Relaxed structures from a DFT study of the reaction MoO2Cl2 → MoO2Cl* + Cl* (dissociative adsorption) on bare monoclinic ZrO2(-111)

They can include metastable forms and reference structures, such as a clean host or a free molecule. Learned potentials proposed many of the starting structures, and made any amorphous part.

A slab (Cl2MoO74Zr36), relaxed in r2SCAN+rVV10 with the first 36 atoms held:
113
Lattice="11.9703 0 0 -4.9808 11.1149 0 0 0 27.5" pbc="T T F"
O 8.003 3.232 6
O 2.352 6.937 6
O -3.298 10.642 6
O 10.682 0.442 6.446
O 5.031 4.147 6.446
O -0.619 7.852 6.446
O 4.436 0.532 6.537
O -1.214 4.237 6.537
O 5.106 7.942 6.537
O 8.232 0.659 6.926
Zr 9.528 2.347 6.899
O 2.582 4.364 6.926
Zr 3.877 6.052 6.899
O -3.069 8.069 6.926
Zr -1.773 9.757 6.899
O 1.8 2.027 7.142
O 8.12 5.732 7.142
O 2.47 9.437 7.142
Zr 3.832 2.599 7.155
Zr -1.819 6.304 7.155
Zr 4.501 10.009 7.155
Zr 6.307 0.128 7.431
Zr 0.589 0.353 7.428
Zr 0.657 3.833 7.431
Zr 6.909 4.058 7.428
Zr 6.976 7.538 7.431
Zr 1.258 7.763 7.428
O 5.876 2.143 7.948
O 0.226 5.848 7.948
O 6.546 9.553 7.948
O -0.562 2.257 8.149
O 5.758 5.962 8.149
O 0.108 9.667 8.149
O 8.593 3.098 8.498
O 2.943 6.803 8.498
O -2.708 10.508 8.498
O 3.774 2.959 9.14
O -1.874 6.683 9.131
O 4.448 10.365 9.135
O 6.694 0.212 9.514
O 1.046 3.92 9.511
O 7.368 7.629 9.514
O 0.245 0.304 9.733
O 6.562 4.012 9.739
O 0.912 7.724 9.741
Zr 5.54 2.078 10.046
Zr 6.214 9.473 10.046
Zr -0.11 5.78 10.068
O 4.252 0.472 10.199
O -1.404 4.171 10.167
O 4.919 7.882 10.196
Zr -0.273 2.301 10.28
Zr 6.049 6.008 10.296
Zr 0.384 9.71 10.319
Zr 8.62 3.615 10.516
Zr 2.964 7.28 10.497
Zr -2.684 11.029 10.502
O 9.743 1.723 10.599
O 4.099 5.426 10.597
O -1.551 9.143 10.639
Zr 8.46 0.148 10.738
Zr 2.789 3.849 10.77
Zr -2.832 7.52 10.768
O 1.778 1.9 11.066
O 8.094 5.599 11.076
O 2.468 9.29 11.067
O 7.294 1.977 11.294
O 1.658 5.692 11.292
O -3.99 9.401 11.304
O -1.147 6.581 11.648
O 4.56 2.935 11.673
O 5.244 10.358 11.654
O -0.255 2.839 12.294
O 6.083 6.544 12.316
O 0.48 10.29 12.357
O 8.909 3.62 12.638
O 3.287 7.361 12.653
O -2.351 11.099 12.653
O 8.118 0.041 12.838
O 2.446 3.798 12.864
O -3.18 7.464 12.894
Zr 2.221 9.164 13.217
O 0.823 7.645 13.297
Zr 1.422 1.894 13.36
Zr 7.691 2.044 13.374
Zr 7.761 5.535 13.371
Zr -3.607 9.484 13.357
Zr 2.034 5.809 13.451
O 0.251 0.186 13.587
Zr 4.531 3.336 13.644
O 6.559 3.844 13.635
Zr 5.213 10.741 13.629
Zr -1.151 7.001 13.694
Zr -1.198 3.575 13.9
O 0.119 5.264 13.872
Zr 5.16 7.254 13.944
O 6.48 8.967 13.935
Zr -0.612 11.052 13.871
O 5.798 1.472 13.986
O -1.656 9.121 14.142
O 4.029 5.316 14.159
O 9.565 1.656 14.254
O 3.315 1.788 14.31
O -2.356 5.402 14.336
O 4.028 9.199 14.28
O 0.329 2.676 14.794
O 6.682 6.355 14.812
O 1.097 9.865 14.938
Cl 2.315 7.129 15.802
O -0.645 7.374 15.928
Mo 0.305 8.796 16.255
Cl -1.157 10.64 16.635
O 0.92 8.768 17.811

A slab (Cl2MoO74Zr36), relaxed in r2SCAN+rVV10 with the first 36 atoms held:
113
Lattice="11.9703 0 0 -4.9808 11.1149 0 0 0 27.5" pbc="T T F"
O 8.003 3.232 6
O 2.352 6.937 6
O -3.298 10.642 6
O 10.682 0.442 6.446
O 5.031 4.147 6.446
O -0.619 7.852 6.446
O 4.436 0.532 6.537
O -1.214 4.237 6.537
O 5.106 7.942 6.537
O 8.232 0.659 6.926
Zr 9.528 2.347 6.899
O 2.582 4.364 6.926
Zr 3.877 6.052 6.899
O -3.069 8.069 6.926
Zr -1.773 9.757 6.899
O 1.8 2.027 7.142
O 8.12 5.732 7.142
O 2.47 9.437 7.142
Zr 3.832 2.599 7.155
Zr -1.819 6.304 7.155
Zr 4.501 10.009 7.155
Zr 6.307 0.128 7.431
Zr 0.589 0.353 7.428
Zr 0.657 3.833 7.431
Zr 6.909 4.058 7.428
Zr 6.976 7.538 7.431
Zr 1.258 7.763 7.428
O 5.876 2.143 7.948
O 0.226 5.848 7.948
O 6.546 9.553 7.948
O -0.562 2.257 8.149
O 5.758 5.962 8.149
O 0.108 9.667 8.149
O 8.593 3.098 8.498
O 2.943 6.803 8.498
O -2.708 10.508 8.498
O 3.775 2.963 9.148
O -1.886 6.62 9.132
O 4.443 10.37 9.139
O 6.693 0.219 9.517
O 1.041 3.909 9.528
O 7.357 7.619 9.499
O 0.244 0.316 9.741
O 6.562 4.003 9.738
O 0.914 7.712 9.731
Zr 6.201 9.479 10.049
Zr 5.526 2.079 10.07
Zr -0.092 5.768 10.057
O 4.255 0.469 10.206
O 4.916 7.89 10.207
Zr -0.288 2.302 10.343
O -1.382 4.166 10.298
Zr 6.051 5.997 10.281
Zr 0.399 9.698 10.28
Zr 8.611 3.594 10.517
Zr 2.961 7.306 10.521
O -1.569 9.132 10.546
Zr -2.68 10.987 10.469
O 9.726 1.727 10.585
O 4.104 5.434 10.6
Zr -2.855 7.537 10.735
Zr 8.446 0.126 10.761
Zr 2.826 3.858 10.788
O 1.802 1.885 11.064
O 8.102 5.58 11.067
O 2.459 9.298 11.06
O 7.298 1.985 11.318
O 1.663 5.683 11.293
O -4.015 9.378 11.277
O -1.08 6.719 11.615
O 4.564 2.941 11.704
O 5.257 10.39 11.673
O 6.083 6.55 12.282
O 0.421 10.172 12.306
O -0.273 2.599 12.448
O -2.421 10.994 12.579
O 8.928 3.633 12.699
O 3.212 7.353 12.672
O -3.186 7.471 12.827
O 8.107 0.034 12.857
O 2.458 3.728 12.895
Zr 1.55 1.695 13.187
Zr 7.667 2.033 13.405
Zr 7.71 5.556 13.36
Zr 2.021 5.768 13.448
Zr 2.119 9.221 13.37
Zr -3.623 9.454 13.372
O 6.537 3.861 13.625
O -0.007 5.129 13.569
Zr -1.151 6.985 13.599
Zr 4.504 3.287 13.746
O 0.867 7.535 13.687
Zr 5.194 10.722 13.659
O 0.28 0.185 13.796
Zr 5.12 7.262 13.886
O 6.432 8.961 13.85
Zr -0.498 10.891 13.919
O 5.793 1.522 13.982
Zr -1.328 3.617 13.95
O 4.015 5.383 14.125
O 3.336 1.579 14.214
O 9.573 1.631 14.267
O -2.388 5.5 14.291
O -1.746 9.076 14.254
O 3.996 9.167 14.346
O 6.652 6.394 14.789
O 1.037 10.035 14.807
O 0.88 2.726 14.983
O 1.626 5.402 15.645
O 3.331 3.395 15.962
Mo 1.675 3.763 16.222
Cl -1.169 3.894 16.497
Cl 1.514 3.477 18.459

A slab (Cl2MoO74Zr36), relaxed in r2SCAN+rVV10 with the first 36 atoms held:
113
Lattice="11.9703 0 0 -4.9808 11.1149 0 0 0 27.5" pbc="T T F"
O 8.003 3.232 6
O 2.352 6.937 6
O -3.298 10.642 6
O 10.682 0.442 6.446
O 5.031 4.147 6.446
O -0.619 7.852 6.446
O 4.436 0.532 6.537
O -1.214 4.237 6.537
O 5.106 7.942 6.537
O 8.232 0.659 6.926
Zr 9.528 2.347 6.899
O 2.582 4.364 6.926
Zr 3.877 6.052 6.899
O -3.069 8.069 6.926
Zr -1.773 9.757 6.899
O 1.8 2.027 7.142
O 8.12 5.732 7.142
O 2.47 9.437 7.142
Zr 3.832 2.599 7.155
Zr -1.819 6.304 7.155
Zr 4.501 10.009 7.155
Zr 6.307 0.128 7.431
Zr 0.589 0.353 7.428
Zr 0.657 3.833 7.431
Zr 6.909 4.058 7.428
Zr 6.976 7.538 7.431
Zr 1.258 7.763 7.428
O 5.876 2.143 7.948
O 0.226 5.848 7.948
O 6.546 9.553 7.948
O -0.562 2.257 8.149
O 5.758 5.962 8.149
O 0.108 9.667 8.149
O 8.593 3.098 8.498
O 2.943 6.803 8.498
O -2.708 10.508 8.498
O 3.767 2.951 9.146
O -1.874 6.673 9.129
O 4.455 10.372 9.131
O 6.69 0.219 9.515
O 1.052 3.922 9.515
O 7.364 7.627 9.512
O 0.25 0.309 9.736
O 6.557 4.008 9.734
O 0.908 7.717 9.75
Zr 5.535 2.081 10.05
Zr 6.213 9.475 10.046
Zr -0.102 5.776 10.062
O 4.254 0.469 10.221
O -1.401 4.171 10.171
O 4.921 7.879 10.201
Zr -0.268 2.302 10.284
Zr 6.046 6 10.291
Zr 0.379 9.717 10.336
Zr 8.621 3.614 10.514
Zr 2.964 7.265 10.487
Zr -2.681 11.026 10.516
O 9.75 1.726 10.598
O 4.091 5.421 10.579
O -1.557 9.138 10.63
Zr 8.465 0.16 10.724
Zr 2.787 3.847 10.79
Zr -2.845 7.524 10.75
O 2.485 9.29 11.023
O 1.783 1.897 11.085
O 8.09 5.591 11.06
O 7.295 1.98 11.291
O 1.649 5.69 11.319
O -3.99 9.404 11.296
O -1.147 6.584 11.64
O 4.563 2.953 11.682
O 5.244 10.354 11.651
O -0.248 2.845 12.297
O 6.062 6.502 12.315
O 0.478 10.234 12.381
O 8.9 3.617 12.638
O 3.278 7.349 12.641
O -2.344 11.085 12.687
O 8.127 0.035 12.819
O 2.453 3.809 12.888
O -3.217 7.44 12.852
Zr 2.253 9.168 13.142
Zr 1.428 1.881 13.373
Zr 7.683 2.036 13.373
Zr 7.758 5.518 13.362
O 0.809 7.661 13.363
Zr -3.601 9.467 13.356
Zr 2.03 5.828 13.491
O 0.246 0.179 13.581
Zr -1.171 7.004 13.637
Zr 5.218 10.727 13.63
Zr 4.521 3.33 13.661
O 6.551 3.834 13.66
Zr -1.196 3.567 13.901
O 0.125 5.267 13.905
Zr 5.169 7.243 13.942
O 6.478 8.956 13.928
O 5.786 1.459 13.951
Zr -0.611 11.025 13.969
O -1.679 9.04 14.097
O 9.562 1.646 14.246
O 3.987 5.348 14.229
O 3.316 1.789 14.319
O -2.358 5.403 14.32
O 4.031 9.168 14.278
O 0.322 2.666 14.8
O 6.691 6.353 14.808
O 1.301 9.884 14.907
O 2.152 7.281 15.547
Mo 1.084 8.543 16.14
Cl -0.777 7.191 16.473
Cl -0.878 10.622 16.498
O 1.723 9.007 17.609

A slab (Cl2MoO74Zr36), relaxed in r2SCAN+rVV10 with the first 36 atoms held:
113
Lattice="11.9703 0 0 -4.9808 11.1149 0 0 0 27.5" pbc="T T F"
O 8.003 3.232 6
O 2.352 6.937 6
O -3.298 10.642 6
O 10.682 0.442 6.446
O 5.032 4.147 6.446
O -0.619 7.852 6.446
O 4.436 0.532 6.537
O -1.214 4.237 6.537
O 5.106 7.942 6.537
O 8.232 0.659 6.926
Zr 9.528 2.347 6.899
O 2.582 4.364 6.926
Zr 3.877 6.052 6.899
O -3.069 8.069 6.926
Zr -1.773 9.757 6.899
O 1.8 2.027 7.142
O 8.12 5.732 7.142
O 2.47 9.437 7.142
Zr 3.832 2.599 7.155
Zr -1.819 6.304 7.155
Zr 4.501 10.009 7.155
Zr 6.307 0.128 7.431
Zr 0.589 0.353 7.428
Zr 0.657 3.833 7.431
Zr 6.909 4.058 7.428
Zr 6.976 7.538 7.431
Zr 1.258 7.762 7.428
O 5.876 2.143 7.948
O 0.226 5.848 7.948
O 6.546 9.553 7.948
O -0.562 2.257 8.149
O 5.758 5.962 8.149
O 0.108 9.667 8.149
O 8.593 3.098 8.498
O 2.943 6.803 8.498
O -2.708 10.508 8.498
O 3.767 2.96 9.137
O -1.88 6.647 9.144
O 4.451 10.366 9.137
O 6.693 0.209 9.506
O 1.036 3.904 9.521
O 7.371 7.632 9.511
O 0.252 0.316 9.737
O 6.559 4.008 9.732
O 0.909 7.713 9.735
Zr 5.531 2.067 10.042
Zr 6.217 9.472 10.05
Zr -0.109 5.784 10.079
O 4.251 0.471 10.195
O 4.911 7.892 10.183
Zr -0.285 2.295 10.322
O -1.39 4.165 10.27
Zr 6.05 6.01 10.275
Zr 0.396 9.698 10.29
Zr 8.607 3.598 10.496
Zr 2.958 7.302 10.522
Zr -2.681 11.008 10.493
O 9.729 1.718 10.581
O 4.104 5.431 10.606
O -1.563 9.143 10.593
Zr 8.45 0.116 10.747
Zr 2.799 3.859 10.76
Zr -2.83 7.535 10.782
O 1.787 1.893 11.102
O 8.104 5.588 11.065
O 2.45 9.292 11.062
O 7.286 1.965 11.286
O 1.652 5.677 11.291
O -3.998 9.41 11.302
O 4.554 2.931 11.657
O -1.08 6.663 11.686
O 5.259 10.375 11.668
O 6.112 6.615 12.258
O 0.414 10.21 12.313
O -0.266 2.662 12.409
O 8.897 3.588 12.623
O -2.402 11.083 12.646
O 3.254 7.35 12.672
O 8.1 0.022 12.839
O 2.452 3.75 12.869
O -3.171 7.509 12.871
Zr 1.527 1.786 13.292
Zr 7.71 5.571 13.33
Zr 7.654 2.015 13.358
Zr 2.105 9.221 13.362
Zr -3.607 9.499 13.39
Zr 2.082 5.761 13.455
Zr 4.536 3.311 13.631
O 6.561 3.857 13.578
O 0.887 7.53 13.577
Zr 5.193 10.715 13.648
Zr -1.142 7.022 13.741
O 0.265 0.235 13.799
O 5.776 1.525 13.93
Zr -1.399 3.555 13.85
O 0.037 5.126 13.87
Zr 5.146 7.286 13.876
O 6.452 8.987 13.871
Zr -0.498 10.939 13.936
O 4.124 5.343 14.037
O 9.567 1.622 14.197
O -2.395 5.446 14.175
O -1.742 9.12 14.282
O 3.996 9.17 14.338
O 3.319 1.739 14.353
O 6.668 6.397 14.772
O 1.02 10.036 14.801
O 0.62 2.899 15.003
O 2.061 5.316 15.56
Mo 0.639 4.405 16.089
Cl 10.203 3.673 16.423
Cl -0.457 6.611 16.416
O 1.041 3.929 17.641

A slab (Cl2MoO74Zr36), relaxed in r2SCAN+rVV10 with the first 36 atoms held:
113
Lattice="11.9703 0 0 -4.9808 11.1149 0 0 0 27.5" pbc="T T F"
O 8.003 3.232 6
O 2.352 6.937 6
O -3.298 10.642 6
O 10.682 0.442 6.446
O 5.031 4.147 6.446
O -0.619 7.852 6.446
O 4.436 0.532 6.537
O -1.214 4.237 6.537
O 5.106 7.942 6.537
O 8.232 0.659 6.926
Zr 9.528 2.347 6.899
O 2.582 4.364 6.926
Zr 3.877 6.052 6.899
O -3.069 8.069 6.926
Zr -1.773 9.757 6.899
O 1.8 2.027 7.142
O 8.12 5.732 7.142
O 2.47 9.437 7.142
Zr 3.832 2.599 7.155
Zr -1.819 6.304 7.155
Zr 4.501 10.009 7.155
Zr 6.307 0.128 7.431
Zr 0.589 0.353 7.428
Zr 0.657 3.833 7.431
Zr 6.909 4.058 7.428
Zr 6.976 7.538 7.431
Zr 1.258 7.763 7.428
O 5.876 2.143 7.948
O 0.226 5.848 7.948
O 6.546 9.553 7.948
O -0.562 2.257 8.149
O 5.758 5.962 8.149
O 0.108 9.667 8.149
O 8.593 3.098 8.498
O 2.943 6.803 8.498
O -2.708 10.508 8.498
O 3.765 2.949 9.136
O -1.872 6.663 9.137
O 4.439 10.359 9.137
O 6.688 0.207 9.51
O 1.051 3.926 9.516
O 7.36 7.623 9.517
O 0.244 0.299 9.738
O 6.562 4.014 9.736
O 0.907 7.706 9.734
Zr 5.55 2.07 10.045
Zr -0.099 5.768 10.063
Zr 6.191 9.482 10.063
O 4.254 0.462 10.237
O -1.399 4.177 10.185
O 4.926 7.869 10.233
Zr -0.265 2.298 10.281
Zr 6.046 5.998 10.312
Zr 0.374 9.696 10.27
Zr 8.614 3.601 10.518
Zr 2.973 7.269 10.502
Zr -2.693 11.006 10.509
O 9.757 1.731 10.597
O 4.088 5.428 10.58
O -1.574 9.121 10.582
Zr 8.465 0.167 10.756
Zr 2.788 3.844 10.784
Zr -2.858 7.525 10.751
O 2.443 9.287 11.043
O 1.794 1.875 11.073
O 8.105 5.593 11.069
O 7.305 1.988 11.285
O 1.668 5.706 11.329
O -4.016 9.381 11.32
O 4.556 2.967 11.626
O -1.122 6.613 11.663
O 5.226 10.361 11.666
O -0.203 2.878 12.272
O 0.381 10.108 12.335
O 6.08 6.422 12.364
O 8.881 3.654 12.658
O 3.316 7.425 12.697
O -2.378 11.001 12.654
O 8.1 0.04 12.828
O 2.442 3.748 12.886
O -3.2 7.45 12.872
Zr 2.131 9.154 13.158
Zr 7.784 5.474 13.35
Zr 1.435 1.867 13.372
Zr -3.677 9.431 13.394
Zr 7.698 2.034 13.461
Zr 2.091 5.799 13.509
O 0.839 7.63 13.457
O 0.246 0.15 13.596
O 5.693 1.392 13.646
Zr 4.539 3.219 13.603
Zr -1.138 7.008 13.636
O 6.572 3.783 13.741
Zr 5.228 10.788 13.685
Zr -0.629 10.954 13.84
Zr -1.159 3.585 13.871
O 0.157 5.287 13.915
O 6.313 8.919 13.894
O 9.731 1.692 14.031
O 4.129 5.207 14.004
Zr 5.17 7.085 14.052
O -2.311 5.439 14.333
O -1.751 9.077 14.289
O 3.302 1.677 14.356
O 3.69 9.454 14.573
O 0.351 2.672 14.782
O 6.739 6.302 14.852
O 1.176 10.096 14.901
O 7.534 1.222 15.561
Cl 2.777 6.902 15.775
Mo 2.707 10.619 15.897
Cl 5.117 10.915 16.433
O 2.29 10.285 17.483

A slab (Cl2MoO74Zr36), relaxed in r2SCAN+rVV10 with the first 36 atoms held:
113
Lattice="11.9703 0 0 -4.9808 11.1149 0 0 0 27.5" pbc="T T F"
O 8.003 3.232 6
O 2.352 6.937 6
O -3.298 10.642 6
O 10.682 0.442 6.446
O 5.032 4.147 6.446
O -0.619 7.852 6.446
O 4.436 0.532 6.537
O -1.214 4.237 6.537
O 5.106 7.942 6.537
O 8.232 0.659 6.926
Zr 9.528 2.347 6.899
O 2.582 4.364 6.926
Zr 3.877 6.052 6.899
O -3.069 8.069 6.926
Zr -1.773 9.757 6.899
O 1.8 2.027 7.142
O 8.12 5.732 7.142
O 2.47 9.437 7.142
Zr 3.832 2.599 7.155
Zr -1.819 6.304 7.155
Zr 4.501 10.009 7.155
Zr 6.307 0.128 7.431
Zr 0.589 0.353 7.428
Zr 0.657 3.833 7.431
Zr 6.909 4.058 7.428
Zr 6.976 7.538 7.431
Zr 1.258 7.762 7.428
O 5.876 2.143 7.948
O 0.226 5.848 7.948
O 6.546 9.553 7.948
O -0.562 2.257 8.149
O 5.758 5.962 8.149
O 0.108 9.667 8.149
O 8.593 3.098 8.498
O 2.943 6.803 8.498
O -2.708 10.508 8.498
O 3.772 2.96 9.141
O -1.88 6.677 9.142
O 4.455 10.377 9.122
O 6.69 0.215 9.507
O 1.049 3.928 9.514
O 7.37 7.62 9.515
O 0.238 0.302 9.74
O 6.568 4.017 9.735
O 0.911 7.721 9.741
Zr 5.536 2.077 10.043
Zr -0.113 5.785 10.068
Zr 6.228 9.466 10.056
O 4.253 0.471 10.218
O -1.401 4.178 10.179
O 4.919 7.871 10.183
Zr -0.258 2.301 10.294
Zr 6.048 6.004 10.29
Zr 0.369 9.719 10.303
Zr 8.623 3.622 10.519
Zr 2.969 7.263 10.483
Zr -2.705 11.015 10.514
O 9.758 1.724 10.62
O 4.093 5.422 10.594
O -1.554 9.143 10.603
Zr 8.471 0.16 10.702
Zr 2.78 3.839 10.782
Zr -2.847 7.546 10.791
O 2.466 9.289 11.032
O 1.793 1.897 11.064
O 8.096 5.601 11.09
O 7.297 1.982 11.287
O 1.651 5.7 11.32
O -3.988 9.39 11.305
O 5.168 10.283 11.631
O 4.578 2.953 11.663
O -1.106 6.64 11.668
O -0.213 2.887 12.287
O 6.069 6.534 12.315
O 0.478 10.233 12.376
O 8.915 3.624 12.638
O 3.25 7.365 12.646
O -2.33 11.082 12.645
O 8.122 0.039 12.815
O 2.455 3.78 12.88
O -3.223 7.465 12.912
Zr 2.267 9.218 13.132
O 0.162 0.216 13.255
Zr 1.427 1.85 13.396
Zr 7.689 2.036 13.372
Zr 7.76 5.53 13.37
Zr 2.082 5.773 13.486
Zr -3.6 9.515 13.469
Zr 4.555 3.319 13.631
O 0.888 7.68 13.634
Zr 5.211 10.749 13.597
O 6.577 3.826 13.671
Zr -1.188 6.983 13.69
Zr -1.181 3.575 13.882
O 0.137 5.252 13.863
Zr 5.171 7.261 13.937
Zr -0.666 10.986 13.886
O 5.824 1.401 13.978
O -1.552 9.027 13.981
O 6.443 9.002 13.951
O 9.565 1.637 14.233
O 4.049 5.315 14.16
O 3.372 1.799 14.268
O -2.365 5.397 14.347
O 3.965 9.183 14.309
O 0.305 2.63 14.8
O 6.677 6.369 14.811
O 1.07 9.74 15.038
O 2.272 6.874 15.528
Cl -3.035 10.755 15.675
Mo 1.029 8.082 15.827
O -0.514 7.323 15.872
Cl 1.422 8.685 17.965
